Relaxed surfaces of Nb7O8 (Cmmm)

Miller indices refer to the conventional cell with roughly a = 4.2 Å, b = 21.2 Å, c = 4.2 Å. A slab's termination, or an adsorbate's site, needn't be the most stable one. Unless it was free, the lattice is the bulk crystal's, which may come from another functional.

A (010) slab (Nb7O8), relaxed in r2SCAN:
15
Lattice="4.1627 0 0 0 4.2167 0 0 0 23.271" pbc="T T F"
O 0 0 7.448
O 2.081 2.108 7.444
Nb 0 2.108 7.546
Nb 0 0 9.474
Nb 2.081 2.108 9.479
O 2.081 0 9.591
O 0 0 11.636
Nb 0 2.108 11.636
O 2.081 2.108 11.636
O 2.081 0 13.68
Nb 0 0 13.797
Nb 2.081 2.108 13.792
Nb 0 2.108 15.725
O 0 0 15.823
O 2.081 2.108 15.827
